Relaxed surfaces of Ga2Ti2O7 (C2/c)

Miller indices refer to the conventional cell with roughly a = 7.4 Å, b = 8.1 Å, c = 10.1 Å, beta = 111.5°. A slab's termination, or an adsorbate's site, needn't be the most stable one. Unless it was free, the lattice is the bulk crystal's, which may come from another functional.

A (100) slab (16 Ga, 56 O and 16 Ti atoms), relaxed in r2SCAN:
88
Lattice="8.2666 0 0 0 10.4941 0 0 0 28.2662" pbc="T T F"
O 7.976 3.051 7.045
O 0.291 8.298 7.045
O 1.663 0.558 7.109
O 6.604 5.805 7.109
Ga 0.6 1.794 7.939
Ga 7.666 7.041 7.939
Ti 7.305 4.419 7.985
Ti 0.962 9.666 7.985
O 7.877 0.298 8.729
O 0.39 5.545 8.729
O 6.27 3.869 9.387
O 1.997 9.116 9.387
O 1.021 2.39 9.632
O 7.245 7.637 9.632
Ga 7.468 0.446 10.522
O 3.837 1.98 10.478
Ga 0.799 5.693 10.522
O 4.429 7.227 10.478
O 2.433 4.703 10.577
O 5.833 9.95 10.577
Ti 2.315 2.839 10.775
Ti 5.951 8.086 10.775
Ti 6.433 3.703 11.162
Ti 1.834 8.95 11.162
Ga 4.689 0.673 11.38
O 6.57 1.815 11.392
O 7.884 4.679 11.448
Ga 3.577 5.92 11.38
O 1.696 7.062 11.392
O 0.383 9.926 11.448
O 4.94 4.622 11.829
O 3.326 9.869 11.829
O 1.817 2.46 12.485
O 6.449 7.707 12.485
O 4.865 0.77 13.262
O 3.402 6.017 13.262
O 6.473 3.493 13.629
O 1.794 8.74 13.629
Ga 4.758 4.675 13.729
Ga 3.509 9.922 13.729
O 7.817 0.718 13.891
O 0.449 5.965 13.891
Ti 6.327 1.637 14.025
Ti 1.939 6.884 14.025
Ti 2.194 2.444 14.241
Ti 6.072 7.691 14.241
O 3.684 3.364 14.375
O 4.582 8.611 14.375
Ga 7.642 4.654 14.537
Ga 0.625 9.901 14.537
O 2.339 0.588 14.637
O 5.927 5.835 14.637
O 0.731 3.312 15.004
O 7.535 8.559 15.004
O 5.951 1.621 15.781
O 2.316 6.868 15.781
O 7.46 4.706 16.437
O 0.807 9.953 16.437
O 4.516 4.65 16.818
O 3.751 9.897 16.818
O 2.437 2.266 16.874
Ga 0.556 3.408 16.886
O 5.829 7.513 16.874
Ga 7.711 8.655 16.886
Ti 2.3 0.379 17.104
Ti 5.967 5.626 17.104
Ti 6.449 1.242 17.491
Ti 1.818 6.489 17.491
Ga 3.334 3.635 17.744
O 1.7 4.625 17.689
Ga 4.932 8.882 17.744
O 6.567 9.872 17.689
O 7.97 2.101 17.788
O 0.296 7.348 17.788
O 5.155 1.691 18.635
O 3.112 6.938 18.635
O 2.137 0.213 18.88
O 6.13 5.46 18.88
O 3.743 3.783 19.537
O 4.523 9.03 19.537
Ga 4.733 2.287 20.327
Ti 5.095 4.909 20.282
Ga 3.533 7.534 20.327
Ti 3.171 10.156 20.282
O 3.843 1.031 21.221
O 5.796 3.524 21.157
O 4.424 6.278 21.221
O 2.471 8.771 21.157
